Relaxed point defects in MgHg2CdTe4 (I-42m)

Each is one defect in a periodic cell, named by the atoms that it adds and removes. Nearby atoms may have rearranged, and its site needn't be the most stable one. Unless it was free, the lattice is the bulk crystal's, which may come from another functional.

One Te vacancy (Cd6Hg12Mg6Te23, charge +2), relaxed in r2SCAN+rVV10:
47
Lattice="3.2563 -9.7689 -6.4768 3.2563 9.7689 -6.4768 9.7689 -3.2563 6.4768" pbc="T T T"
Hg 6.522 -3.334 -9.797
Hg 10.172 -0.387 -9.288
Hg 6.136 3.653 -9.306
Te 4.82 -4.869 -8.11
Te 8.09 -1.696 -8.062
Te 4.836 1.58 -8.07
Cd 6.908 -6.126 -6.844
Mg 3.298 -3.216 -6.492
Mg 9.742 3.229 -6.456
Mg 9.745 -3.268 -6.442
Cd 6.566 0.047 -6.442
Cd 13.001 -0.009 -6.421
Cd 6.486 6.465 -6.419
Te 4.873 -1.604 -4.92
Te 11.325 -1.613 -4.883
Te 4.875 4.784 -4.884
Te 14.652 -4.863 -4.837
Te 8.18 -4.848 -4.778
Te 8.185 1.645 -4.846
Hg 9.888 -6.552 -3.271
Hg 12.921 -3.235 -3.28
Hg 6.488 -3.141 -3.257
Hg 3.219 0.029 -3.328
Hg 9.76 6.481 -3.275
Hg 9.777 0.018 -3.167
Hg 6.562 3.237 -3.202
Te 11.363 -11.35 -1.64
Te 8.182 -8.06 -1.569
Te 11.42 -4.904 -1.59
Te 4.964 -4.846 -1.572
Te 1.688 -1.647 -1.634
Te 8.116 -1.599 -1.578
Te 4.894 1.553 -1.627
Te 11.443 1.638 -1.592
Te 8.118 4.927 -1.578
Mg 12.647 6.135 -0.425
Cd 9.726 -3.296 -0.029
Mg 6.531 0.023 0
Mg 13.002 -0.025 -0.019
Cd 9.776 3.27 -0.008
Te 11.437 -8.102 1.536
Te 4.905 -1.613 1.545
Te 11.38 -1.638 1.53
Te 8.11 -4.923 1.584
Te 8.161 1.592 1.559
Hg 9.769 -6.512 3.207
Hg 9.797 -0.048 3.169

One Te vacancy (Cd6Hg12Mg6Te23, charge -2), relaxed in r2SCAN+rVV10:
47
Lattice="3.2563 -9.7689 -6.4768 3.2563 9.7689 -6.4768 9.7689 -3.2563 6.4768" pbc="T T T"
Hg 6.505 1.912 -10.914
Hg 6.642 -3.279 -9.413
Te 8.306 -1.394 -8.235
Te 5.015 1.76 -8.076
Te 4.881 -4.981 -7.904
Mg 9.724 -3.081 -6.546
Cd 6.515 -0.065 -6.512
Mg 3.303 3.228 -6.473
Cd 6.738 -6.478 -6.379
Mg 16.108 -3.293 -6.363
Mg 3.222 -3.311 -6.334
Te 11.467 -1.655 -4.871
Te 8.21 1.625 -4.902
Te 8.261 -4.714 -4.804
Te 4.891 -1.663 -4.814
Te 4.85 4.891 -4.849
Te 14.642 -5.009 -4.734
Hg 6.419 -8.461 -4.439
Hg 6.586 3.276 -3.301
Hg 3.258 -0.02 -3.166
Hg 9.842 -0.01 -3.245
Hg 13.139 -3.198 -3.08
Hg 9.661 -6.525 -3.042
Hg 6.413 -3.363 -3.015
Te 4.699 -5.132 -1.758
Te 7.942 -8.224 -1.653
Te 11.335 -11.398 -1.55
Te 8.156 -1.621 -1.564
Te 5.003 1.603 -1.596
Te 8.104 4.94 -1.553
Te 11.457 -4.924 -1.524
Te 11.415 1.633 -1.529
Te 1.59 -1.56 -1.449
Mg 6.482 -6.452 -0.088
Cd 9.753 -9.564 0.044
Cd 3.402 -3.346 -0.027
Cd 9.767 -3.296 0.059
Mg 6.492 -0.106 0.075
Cd 9.695 3.24 0.069
Te 8.076 -4.913 1.64
Te 11.43 -1.61 1.628
Te 4.711 -1.514 1.652
Te 8.045 1.599 1.679
Te 11.516 -8.231 1.775
Hg 9.838 -6.513 3.25
Hg 6.406 -3.151 3.175
Hg 9.748 -0.025 3.28

One interstitial Te atom (Cd6Hg12Mg6Te25, charge -2), loosely relaxed in r2SCAN+rVV10:
49
Lattice="3.2563 -9.7689 -6.4768 3.2563 9.7689 -6.4768 9.7689 -3.2563 6.4768" pbc="T T T"
Hg 9.774 -0.122 -9.732
Hg 6.499 3.234 -9.739
Hg 6.434 -3.161 -9.496
Te 8.116 -1.636 -8.008
Te 4.757 1.808 -8.016
Te 4.892 -4.904 -7.355
Mg 9.797 -3.364 -6.62
Cd 13.052 -0.064 -6.469
Cd 6.339 0.045 -6.538
Mg 9.688 3.235 -6.53
Mg 3.194 3.388 -6.288
Cd 6.746 -6.583 -6.243
Mg 3.172 -3.226 -6.223
Te 14.692 -4.352 -4.969
Te 11.337 -1.736 -5.01
Te 8.12 1.566 -4.999
Te 5.215 4.905 -4.945
Te 4.94 -8.19 -4.822
Te 8.392 -4.865 -4.809
Te 4.848 -1.571 -4.812
Hg 6.665 -3.182 -3.431
Hg 9.804 -0.043 -3.438
Hg 6.606 3.205 -3.286
Hg 12.99 -3.128 -3.175
Hg 3.063 -0.02 -3.241
Hg 9.8 -6.708 -3.134
Hg 12.875 3.2 -3.101
Te 5.053 -4.906 -1.81
Te 11.43 -11.328 -1.743
Te 11.517 -5.031 -1.652
Te 11.207 1.543 -1.67
Te 4.802 1.646 -1.727
Te 8.233 4.877 -1.67
Te 8.17 -1.617 -1.646
Te 8.06 -8.22 -1.538
Te 1.585 -1.693 -1.534
Cd 9.764 -3.439 -0.153
Mg 6.4 -0.007 -0.229
Cd 3.48 -3.328 -0.13
Mg 0.092 0.198 -0.136
Cd 9.76 3.395 0.232
Te 7.819 1.58 1.419
Te 8.105 -4.996 1.519
Te 11.31 -1.837 1.467
Te 4.946 -1.586 1.511
Te 11.28 -8.146 1.688
Te 11.469 1.767 1.89
Hg 6.557 -3.266 3.112
Hg 9.857 0.186 3.435

One interstitial Te atom (Cd6Hg12Mg6Te25, charge -1, atomic moments summing to 0.6 μB), loosely relaxed in r2SCAN+rVV10:
49
Lattice="3.2563 -9.7689 -6.4768 3.2563 9.7689 -6.4768 9.7689 -3.2563 6.4768" pbc="T T T"
Hg 6.829 -2.844 -9.843
Hg 6.462 3.216 -9.599
Te 8.249 -1.561 -7.906
Te 4.729 1.877 -7.829
Te 4.196 -5.756 -7.459
Mg 3.434 -9.31 -6.655
Mg 9.932 -3.281 -6.522
Cd 6.443 0.117 -6.483
Cd 6.643 -6.522 -6.429
Mg 3.117 3.572 -5.98
Te 8.285 -4.845 -4.956
Te 14.89 -4.354 -5.005
Te 4.808 -1.647 -5.009
Te 5.262 5.058 -4.963
Te 11.415 -1.63 -4.857
Te 8.181 1.648 -4.883
Te 5 -8.138 -4.692
Hg 6.557 -3.207 -3.478
Hg 3.084 -0.046 -3.376
Hg 9.785 -6.602 -3.285
Hg 9.594 6.269 -3.316
Hg 6.61 -9.821 -3.192
Hg 13.201 -3.091 -3.165
Hg 9.785 0.001 -3.238
Hg 6.588 3.313 -3.222
Hg 12.952 3.229 -3.119
Te 11.575 -5.021 -1.778
Te 4.774 1.629 -1.811
Te 11.151 -11.518 -1.721
Te 5.047 -4.873 -1.746
Te 8.112 -1.68 -1.678
Te 8.184 -8.114 -1.556
Te 1.57 -1.544 -1.568
Te 11.376 1.583 -1.513
Te 8.246 4.718 -1.447
Cd 9.737 -3.539 -0.254
Mg 6.34 -0.053 -0.287
Cd 3.481 -3.146 -0.219
Mg 13.016 -6.645 -0.03
Mg 6.492 -6.524 -0.046
Cd 9.826 -9.736 0.059
Cd 10.094 3.26 0.4
Te 7.851 1.622 1.259
Te 11.241 -1.822 1.354
Te 8.121 -4.984 1.553
Te 4.975 -1.587 1.561
Te 11.374 -8.082 1.73
Hg 9.159 -0.405 2.697
Te 11.437 1.771 2.658

One interstitial Hg atom (Cd6Hg13Mg6Te24, charge +2), relaxed in r2SCAN+rVV10:
49
Lattice="3.2563 -9.7689 -6.4768 3.2563 9.7689 -6.4768 9.7689 -3.2563 6.4768" pbc="T T T"
Hg 9.738 -0.041 -9.778
Hg 6.56 -3.24 -9.717
Hg 6.55 3.216 -9.627
Te 4.915 -4.827 -8.057
Te 8.163 -1.629 -8.074
Te 4.852 1.641 -8.051
Cd 6.475 -6.545 -6.468
Mg 9.786 -3.217 -6.507
Mg 16.243 -3.211 -6.459
Cd 6.544 0.028 -6.501
Cd 13.024 -0.006 -6.469
Mg 9.792 3.208 -6.498
Mg 3.262 3.257 -6.483
Cd 6.505 6.51 -6.453
Te 8.196 -4.888 -4.952
Te 4.843 -1.624 -4.951
Te 4.845 -8.151 -4.872
Te 14.704 -4.881 -4.886
Te 11.414 -1.679 -4.887
Te 8.141 1.672 -4.89
Te 4.844 4.872 -4.904
Hg 6.308 -3.477 -3.474
Hg 9.778 -0.005 -3.388
Hg 13.105 -3.254 -3.273
Hg 6.51 3.31 -3.289
Hg 9.702 6.532 -3.222
Hg 9.566 -6.304 -2.983
Hg 3.483 -0.217 -2.975
Te 8.053 -1.679 -1.681
Te 11.474 1.684 -1.677
Te 11.374 -11.428 -1.601
Te 8.097 -8.194 -1.606
Te 11.48 -4.867 -1.589
Te 4.944 1.676 -1.587
Te 8.095 4.905 -1.602
Te 4.913 -4.9 -1.546
Te 1.564 -1.617 -1.54
Mg 12.997 -6.559 -0.007
Cd 9.759 -3.324 0.002
Mg 6.498 0.011 -0.008
Hg 9.769 0.006 -0.013
Cd 9.766 3.335 -0.006
Te 11.462 -8.199 1.602
Te 8.052 -4.884 1.585
Te 4.905 -1.606 1.564
Te 11.463 -1.674 1.669
Te 8.078 1.671 1.667
Hg 9.98 -6.314 2.968
Hg 9.789 0.006 3.408

One interstitial Hg atom (Cd6Hg13Mg6Te24, charge +1, atomic moments summing to 0.6 μB), relaxed in r2SCAN+rVV10:
49
Lattice="3.2563 -9.7689 -6.4768 3.2563 9.7689 -6.4768 9.7689 -3.2563 6.4768" pbc="T T T"
Hg 6.555 -3.246 -9.722
Hg 6.523 3.216 -9.648
Te 4.916 -4.844 -8.065
Te 8.163 -1.627 -8.076
Te 4.83 1.647 -8.048
Cd 6.499 -6.554 -6.477
Mg 9.774 -3.232 -6.498
Mg 16.257 -3.235 -6.475
Cd 6.525 0.022 -6.494
Cd 13.025 -0.002 -6.468
Mg 9.771 3.24 -6.478
Cd 6.508 6.494 -6.457
Te 4.843 -8.158 -4.881
Te 8.179 -4.89 -4.939
Te 14.689 -4.881 -4.89
Te 11.401 -1.67 -4.889
Te 4.834 -1.629 -4.946
Te 8.141 1.667 -4.886
Te 4.841 4.851 -4.904
Hg 6.352 -3.415 -3.434
Hg 6.502 -9.792 -3.291
Hg 13.073 -3.268 -3.26
Hg 9.774 -0.005 -3.33
Hg 6.501 3.289 -3.262
Hg 9.723 6.521 -3.232
Hg 9.617 -6.376 -3.048
Hg 3.432 -0.138 -3.036
Te 8.013 -1.713 -1.734
Te 11.516 1.733 -1.732
Te 11.382 -11.426 -1.598
Te 8.08 -8.172 -1.573
Te 4.896 -4.914 -1.574
Te 11.435 -4.849 -1.577
Te 8.107 4.903 -1.597
Te 1.594 -1.625 -1.545
Te 4.983 1.635 -1.549
Mg 13.009 -6.532 -0.038
Cd 9.76 -3.238 0.002
Mg 6.566 -0.008 0.017
Hg 9.781 0.008 -0.003
Mg 12.977 0.004 -0.006
Cd 9.768 3.287 -0.009
Te 11.478 -8.177 1.566
Te 8.083 -4.858 1.564
Te 4.911 -1.609 1.566
Te 11.52 -1.715 1.728
Te 8.042 1.718 1.723
Hg 9.933 -6.37 3.022
Hg 9.788 0.001 3.351

One interstitial Cd atom (Cd7Hg12Mg6Te24, charge +2), relaxed in r2SCAN+rVV10:
49
Lattice="3.2563 -9.7689 -6.4768 3.2563 9.7689 -6.4768 9.7689 -3.2563 6.4768" pbc="T T T"
Hg 9.732 -0.04 -9.772
Hg 6.55 -3.239 -9.712
Hg 6.559 3.219 -9.634
Te 4.899 -4.832 -8.069
Te 8.164 -1.637 -8.07
Te 4.87 1.63 -8.059
Cd 6.469 -6.535 -6.475
Mg 9.791 -3.219 -6.504
Mg 16.244 -3.208 -6.462
Cd 6.553 0.022 -6.495
Cd 13.024 -0.009 -6.468
Mg 9.79 3.206 -6.495
Mg 3.307 3.253 -6.48
Cd 6.502 6.508 -6.453
Te 8.191 -4.883 -4.953
Te 4.84 -1.625 -4.952
Te 4.85 -8.151 -4.877
Te 14.705 -4.874 -4.884
Te 11.406 -1.67 -4.882
Te 8.151 1.665 -4.884
Te 4.856 4.877 -4.886
Hg 6.304 -3.475 -3.472
Hg 9.783 -0.002 -3.353
Hg 13.095 -3.25 -3.273
Hg 6.529 3.306 -3.284
Hg 9.715 6.537 -3.22
Hg 9.558 -6.304 -2.986
Hg 3.476 -0.224 -2.977
Te 8.056 -1.664 -1.656
Te 11.383 -11.418 -1.605
Te 8.096 -8.195 -1.604
Te 11.474 -4.872 -1.593
Te 4.928 1.683 -1.6
Te 11.478 1.668 -1.645
Te 8.107 4.91 -1.601
Te 4.914 -4.9 -1.545
Te 1.561 -1.62 -1.539
Mg 12.993 -6.561 -0.01
Cd 9.758 -3.33 0.001
Mg 6.456 0.013 -0.013
Cd 9.766 0.003 -0.007
Cd 9.772 3.337 -0.003
Te 11.46 -8.198 1.603
Te 8.053 -4.887 1.585
Te 11.463 -1.664 1.641
Te 4.897 -1.613 1.572
Te 8.07 1.662 1.635
Hg 9.978 -6.317 2.97
Hg 9.782 0.01 3.364

Te in place of one Mg atom (Cd6Hg12Mg5Te25, charge +2), loosely relaxed in r2SCAN+rVV10:
48
Lattice="3.2563 -9.7689 -6.4768 3.2563 9.7689 -6.4768 9.7689 -3.2563 6.4768" pbc="T T T"
Hg 6.664 -3.355 -9.636
Hg 9.866 -0.103 -9.611
Hg 6.398 3.335 -9.611
Te 4.851 -4.835 -8.059
Te 8.144 -1.625 -8.029
Te 4.863 1.626 -8.037
Cd 6.52 -6.485 -6.526
Mg 9.736 -3.275 -6.465
Mg 9.752 3.252 -6.485
Cd 6.504 0.007 -6.419
Cd 12.984 0.028 -6.433
Cd 6.568 6.463 -6.414
Te 8.13 -4.882 -4.878
Te 4.871 -1.668 -4.87
Te 11.346 -1.642 -4.905
Te 8.167 1.652 -4.884
Te 4.882 4.827 -4.897
Te 4.916 -8.101 -4.75
Te 14.594 -4.969 -4.727
Hg 3.341 0.079 -3.302
Hg 12.91 3.155 -3.33
Hg 9.697 6.422 -3.301
Hg 9.761 -6.492 -3.245
Hg 6.547 -3.241 -3.229
Hg 12.923 -3.146 -3.173
Hg 9.748 -0.001 -3.242
Hg 6.529 3.224 -3.235
Te 11.329 -11.277 -1.766
Te 1.71 -1.74 -1.737
Te 8.133 -8.099 -1.594
Te 4.921 -4.892 -1.61
Te 11.399 -4.899 -1.604
Te 8.123 -1.596 -1.594
Te 4.906 1.617 -1.576
Te 11.402 1.59 -1.59
Te 8.093 4.913 -1.59
Cd 9.736 3.242 -0.065
Mg 13.017 -6.467 -0.009
Cd 9.756 -3.249 -0.034
Mg 6.537 0.015 -0.011
Mg 13.018 -0.004 -0.009
Te 13.007 6.493 -0.023
Te 11.434 -8.116 1.561
Te 8.123 -4.895 1.56
Te 4.918 -1.59 1.573
Te 11.419 -1.632 1.559
Te 8.116 1.641 1.59
Hg 9.897 0.101 3.117

Te in place of one Mg atom (Cd6Hg12Mg5Te25, charge +1, atomic moments summing to 0.6 μB), loosely relaxed in r2SCAN+rVV10:
48
Lattice="3.2563 -9.7689 -6.4768 3.2563 9.7689 -6.4768 9.7689 -3.2563 6.4768" pbc="T T T"
Hg 6.706 -3.345 -9.572
Te 4.882 -4.838 -8.022
Te 8.217 -1.591 -8.031
Te 4.91 1.687 -8.038
Mg 9.774 -3.265 -6.469
Cd 6.476 -6.535 -6.424
Cd 6.51 -0.005 -6.449
Cd 12.961 0.072 -6.417
Cd 6.564 6.45 -6.41
Te 4.803 -8.227 -4.924
Te 8.151 -4.868 -4.892
Te 4.89 -1.669 -4.878
Te 11.364 -1.637 -4.878
Te 8.167 1.651 -4.884
Te 4.877 4.824 -4.879
Te 14.531 -5.039 -4.612
Hg 3.402 0.124 -3.307
Hg 13.025 3.173 -3.31
Hg 6.51 -9.693 -3.243
Hg 3.328 -6.536 -3.244
Hg 9.762 -6.486 -3.238
Hg 6.561 -3.255 -3.218
Hg 9.772 0.027 -3.23
Hg 6.564 3.249 -3.219
Hg 12.952 -3.115 -3.109
Te 11.283 -11.168 -1.78
Te 1.813 -1.75 -1.775
Te 8.11 -8.074 -1.591
Te 4.929 -4.898 -1.603
Te 11.387 -4.887 -1.579
Te 8.14 -1.593 -1.59
Te 11.415 1.636 -1.585
Te 4.924 1.661 -1.553
Te 8.143 4.925 -1.582
Te 12.588 6.095 -0.374
Mg 6.509 -6.489 0.019
Mg 13.009 -6.474 -0.003
Cd 9.727 -3.266 0.012
Mg 6.498 -0.027 -0.018
Mg 13.012 0.009 -0.017
Cd 9.721 3.226 0.009
Te 11.469 -8.152 1.573
Te 8.116 -4.897 1.631
Te 4.864 -1.576 1.586
Te 11.421 -1.622 1.563
Te 8.068 1.6 1.591
Hg 9.92 0.14 3.129
Hg 6.453 -3.242 3.194

Mg in place of one Te atom (Cd6Hg12Mg7Te23, charge +2), loosely relaxed in r2SCAN+rVV10:
48
Lattice="3.2563 -9.7689 -6.4768 3.2563 9.7689 -6.4768 9.7689 -3.2563 6.4768" pbc="T T T"
Hg 6.625 -3.412 -9.655
Mg 6.551 0.035 -9.748
Te 4.82 -4.881 -8.076
Te 8.184 -1.557 -8.091
Te 4.985 1.648 -8.065
Cd 6.909 -6.152 -6.796
Mg 3.28 3.314 -6.497
Mg 3.241 -3.326 -6.376
Mg 9.818 -3.239 -6.425
Cd 6.498 -0.061 -6.299
Te 11.38 -1.582 -4.856
Te 8.225 1.657 -4.903
Te 4.944 4.846 -4.903
Te 8.186 -4.775 -4.785
Te 14.679 -4.835 -4.825
Te 4.835 -1.695 -4.809
Hg 6.086 -8.986 -3.443
Hg 4.014 -6.917 -3.443
Hg 3.257 0.092 -3.307
Hg 9.77 -6.528 -3.192
Hg 9.727 0.022 -3.172
Hg 6.602 3.223 -3.25
Hg 6.475 -3.202 -3.09
Hg 12.833 -3.158 -3.071
Te 11.375 -11.304 -1.714
Te 1.691 -1.643 -1.693
Te 8.113 -8.131 -1.585
Te 4.893 -4.931 -1.56
Te 4.955 1.582 -1.617
Te 11.486 1.651 -1.64
Te 8.134 4.99 -1.633
Te 11.409 -4.963 -1.506
Te 8.123 -1.58 -1.507
Mg 12.565 6.076 -0.59
Cd 9.683 3.188 -0.147
Cd 9.824 -9.737 0.048
Mg 6.607 -6.438 0.026
Cd 9.711 -3.317 0.035
Cd 3.298 -3.188 0.035
Mg 6.47 -0.019 0.096
Te 11.447 -1.608 1.485
Te 8.126 1.655 1.588
Te 11.687 -8.423 1.703
Te 8.124 -4.876 1.733
Te 4.598 -1.318 1.689
Hg 9.962 -6.648 3.101
Hg 6.346 -3.037 3.107
Hg 9.844 -0.003 3.094

Mg in place of one Te atom (Cd6Hg12Mg7Te23, charge +4), relaxed in r2SCAN+rVV10:
48
Lattice="3.2563 -9.7689 -6.4768 3.2563 9.7689 -6.4768 9.7689 -3.2563 6.4768" pbc="T T T"
Hg 6.506 -3.56 -9.881
Mg 6.084 -0.412 -9.41
Hg 6.265 3.799 -9.365
Hg 10.298 -0.266 -9.33
Te 4.828 -4.873 -8.093
Te 8.127 -1.623 -8.101
Te 4.926 1.647 -8.091
Cd 6.92 -6.132 -6.828
Mg 3.344 -3.195 -6.478
Mg 9.775 3.255 -6.457
Cd 6.484 6.506 -6.473
Mg 9.793 -3.308 -6.385
Cd 6.639 0.092 -6.228
Te 14.567 -4.923 -4.925
Te 4.878 -1.574 -4.898
Te 11.288 -1.502 -4.93
Te 4.986 4.748 -4.924
Te 8.15 -4.802 -4.775
Te 8.259 1.732 -4.773
Hg 9.883 -6.488 -3.343
Hg 12.673 -3.168 -3.273
Hg 3.272 0.127 -3.328
Hg 6.521 -3.053 -3.233
Hg 9.808 0.086 -3.086
Hg 6.606 3.26 -3.1
Te 11.408 -11.332 -1.666
Te 1.744 -1.602 -1.684
Te 8.25 -7.99 -1.554
Te 11.428 -4.925 -1.573
Te 8.156 -1.55 -1.567
Te 4.933 1.576 -1.604
Te 11.565 1.715 -1.65
Te 8.172 5.035 -1.608
Te 5.036 -4.782 -1.545
Mg 12.579 6.027 -0.591
Cd 9.602 3.086 -0.221
Cd 9.738 -3.274 -0.05
Cd 9.789 -9.781 -0.004
Mg 6.544 0.027 0.024
Mg 12.969 0.054 0.021
Te 11.467 -8.112 1.486
Te 4.888 -1.601 1.524
Te 11.413 -1.63 1.493
Te 8.137 -4.891 1.559
Te 8.169 1.581 1.597
Hg 9.889 -6.418 3.096
Hg 6.575 -3.194 3.118
Hg 9.86 -0.061 3.153

Mg in place of one Te atom (Cd6Hg12Mg7Te23, charge -2), relaxed in r2SCAN+rVV10:
48
Lattice="3.2563 -9.7689 -6.4768 3.2563 9.7689 -6.4768 9.7689 -3.2563 6.4768" pbc="T T T"
Mg 6.761 0.321 -9.892
Hg 6.6 -3.372 -9.537
Te 8.203 -1.462 -8.16
Te 4.958 1.65 -8.016
Te 4.938 -4.916 -7.894
Mg 9.804 -3.126 -6.512
Mg 3.242 -3.263 -6.393
Mg 3.293 3.276 -6.445
Cd 6.479 -0.106 -6.326
Cd 6.469 -6.592 -6.035
Hg 5.587 -9.195 -5.411
Te 11.445 -1.556 -4.9
Te 8.245 1.637 -4.93
Te 4.92 4.907 -4.885
Te 14.601 -4.907 -4.753
Te 8.278 -4.715 -4.841
Te 4.861 -1.707 -4.716
Hg 4.314 -6.837 -3.999
Hg 6.548 3.175 -3.258
Hg 9.8 0.03 -3.197
Hg 9.608 -6.544 -3.081
Hg 12.918 -3.154 -3.086
Hg 3.328 0.057 -3.072
Hg 6.554 -3.353 -3.019
Te 7.888 -8.291 -1.795
Te 4.823 -4.985 -1.572
Te 1.615 -1.718 -1.644
Te 11.472 1.663 -1.571
Te 8.128 4.941 -1.589
Te 11.447 -11.411 -1.503
Te 11.386 -4.921 -1.52
Te 8.153 -1.551 -1.501
Te 4.943 1.746 -1.484
Cd 9.737 -9.538 -0.099
Mg 6.603 -6.52 -0.108
Cd 9.687 3.21 0.011
Mg 12.959 6.305 -0.043
Cd 3.435 -3.181 0.068
Cd 9.787 -3.226 0.095
Mg 6.448 -0.016 0.11
Te 11.548 -8.279 1.617
Te 8.093 -4.898 1.611
Te 11.472 -1.579 1.668
Te 8.093 1.622 1.7
Te 4.763 -1.426 1.783
Hg 9.878 -6.589 3.047
Hg 6.476 -3.134 3.211
Hg 9.809 0.038 3.338

Mg in place of one Te atom (Cd6Hg12Mg7Te23, charge +1, atomic moments summing to 0.6 μB), loosely relaxed in r2SCAN+rVV10:
48
Lattice="3.2563 -9.7689 -6.4768 3.2563 9.7689 -6.4768 9.7689 -3.2563 6.4768" pbc="T T T"
Mg 6.718 0.229 -9.69
Hg 6.702 -3.44 -9.399
Te 8.286 -1.445 -8.14
Te 4.851 -4.988 -7.969
Te 4.947 1.611 -7.97
Cd 6.764 -6.405 -6.496
Mg 3.299 -3.248 -6.428
Mg 9.759 -3.191 -6.423
Mg 3.329 3.315 -6.422
Cd 6.543 -0.112 -6.254
Te 11.403 -1.554 -4.891
Te 8.182 -4.78 -4.762
Te 8.203 1.675 -4.841
Te 4.949 4.881 -4.811
Hg 6.059 -8.774 -4.692
Te 14.803 -4.791 -4.696
Te 4.894 -1.741 -4.743
Hg 3.612 -6.871 -3.935
Hg 3.288 0.044 -3.268
Hg 9.806 0.057 -3.18
Hg 12.85 -3.109 -3.087
Hg 6.594 3.259 -3.15
Hg 9.632 -6.601 -3.048
Hg 6.464 -3.34 -2.923
Te 7.851 -8.301 -1.804
Te 4.745 -5.112 -1.68
Te 11.396 -11.315 -1.628
Te 11.422 -4.966 -1.571
Te 1.717 -1.638 -1.589
Te 4.972 1.558 -1.55
Te 8.188 -1.605 -1.54
Te 11.481 1.667 -1.532
Te 8.157 5.002 -1.54
Mg 12.76 6.255 -0.334
Cd 9.669 -9.602 -0.118
Mg 6.544 -6.545 -0.098
Cd 3.412 -3.299 0.03
Cd 9.789 -3.314 0.028
Cd 9.761 3.288 0.005
Mg 6.569 -0.056 0.098
Te 11.445 -8.182 1.554
Te 8.101 -4.934 1.599
Te 11.465 -1.613 1.552
Te 8.124 1.703 1.64
Te 4.777 -1.486 1.661
Hg 9.788 -0.001 3.119
Hg 9.84 -6.508 3.224
Hg 6.484 -3.168 3.164

Mg in place of one Te atom (Cd6Hg12Mg7Te23, charge -1, atomic moments summing to 0.4 μB), relaxed in r2SCAN+rVV10:
48
Lattice="3.2563 -9.7689 -6.4768 3.2563 9.7689 -6.4768 9.7689 -3.2563 6.4768" pbc="T T T"
Mg 6.814 0.325 -9.88
Hg 6.628 -3.385 -9.487
Te 8.223 -1.441 -8.155
Te 5.026 1.679 -8.09
Te 4.867 -4.913 -7.93
Mg 9.768 -3.151 -6.474
Mg 3.336 3.287 -6.479
Mg 3.213 -3.263 -6.364
Cd 6.47 -0.087 -6.334
Cd 6.434 -6.528 -6.147
Hg 5.586 -9.328 -5.432
Te 11.418 -1.56 -4.893
Te 8.176 1.66 -4.86
Te 4.921 4.903 -4.858
Te 8.228 -4.76 -4.812
Te 14.686 -4.846 -4.727
Te 4.867 -1.707 -4.729
Hg 4.437 -6.74 -4.008
Hg 9.785 0.039 -3.191
Hg 6.513 3.222 -3.174
Hg 12.905 -3.126 -3.079
Hg 3.301 0.045 -3.125
Hg 9.613 -6.566 -3.038
Hg 6.525 -3.345 -2.996
Te 7.868 -8.293 -1.769
Te 1.645 -1.77 -1.682
Te 11.475 1.661 -1.567
Te 8.131 4.959 -1.552
Te 11.441 -11.381 -1.535
Te 4.816 -4.987 -1.534
Te 11.395 -4.917 -1.526
Te 8.15 -1.555 -1.502
Te 4.882 1.687 -1.434
Mg 12.93 6.259 -0.194
Cd 9.717 -9.545 -0.085
Mg 6.578 -6.539 -0.06
Cd 9.744 3.248 0.02
Cd 3.437 -3.178 0.101
Cd 9.784 -3.233 0.081
Mg 6.49 -0.021 0.132
Te 11.551 -8.319 1.632
Te 8.094 -4.895 1.615
Te 11.497 -1.576 1.618
Te 8.112 1.671 1.688
Te 4.779 -1.416 1.797
Hg 9.851 -6.627 3.019
Hg 6.487 -3.149 3.222
Hg 9.799 0.012 3.249

Hg in place of one Te atom (Cd6Hg13Mg6Te23, charge +2), relaxed in r2SCAN+rVV10:
48
Lattice="3.2563 -9.7689 -6.4768 3.2563 9.7689 -6.4768 9.7689 -3.2563 6.4768" pbc="T T T"
Hg 6.534 -3.371 -9.749
Hg 10.095 -0.252 -9.379
Hg 6.234 3.592 -9.386
Te 4.834 -4.9 -8.059
Te 8.085 -1.64 -8.086
Te 4.867 1.576 -8.089
Cd 6.76 -6.28 -6.642
Mg 3.306 -3.206 -6.491
Mg 9.748 -3.222 -6.48
Cd 6.557 0.048 -6.41
Cd 13.016 -0.016 -6.418
Mg 9.759 3.255 -6.412
Cd 6.47 6.482 -6.406
Te 4.883 -1.613 -4.891
Te 11.328 -1.604 -4.873
Te 4.884 4.777 -4.864
Te 14.691 -4.863 -4.806
Te 8.206 -4.807 -4.793
Te 8.176 1.661 -4.82
Hg 5.269 -7.753 -4.452
Hg 9.875 -6.518 -3.258
Hg 12.926 -3.233 -3.283
Hg 3.243 0.047 -3.319
Hg 6.51 -3.152 -3.231
Hg 9.77 0.023 -3.16
Hg 6.55 3.241 -3.156
Hg 9.742 6.504 -3.247
Te 11.397 -11.349 -1.622
Te 11.428 -4.89 -1.584
Te 1.692 -1.626 -1.628
Te 8.125 -1.596 -1.559
Te 4.876 1.567 -1.58
Te 11.442 1.637 -1.583
Te 8.121 4.934 -1.557
Te 8.187 -8.041 -1.542
Te 4.968 -4.839 -1.543
Mg 12.747 6.221 -0.315
Cd 9.748 -3.279 -0.007
Mg 6.542 0.031 0.01
Mg 13.032 -0.019 -0.033
Cd 9.793 3.284 0.017
Te 11.453 -8.098 1.545
Te 11.411 -1.617 1.542
Te 8.126 -4.887 1.621
Te 4.897 -1.588 1.56
Te 8.161 1.615 1.584
Hg 9.77 -6.516 3.226
Hg 9.813 -0.026 3.17
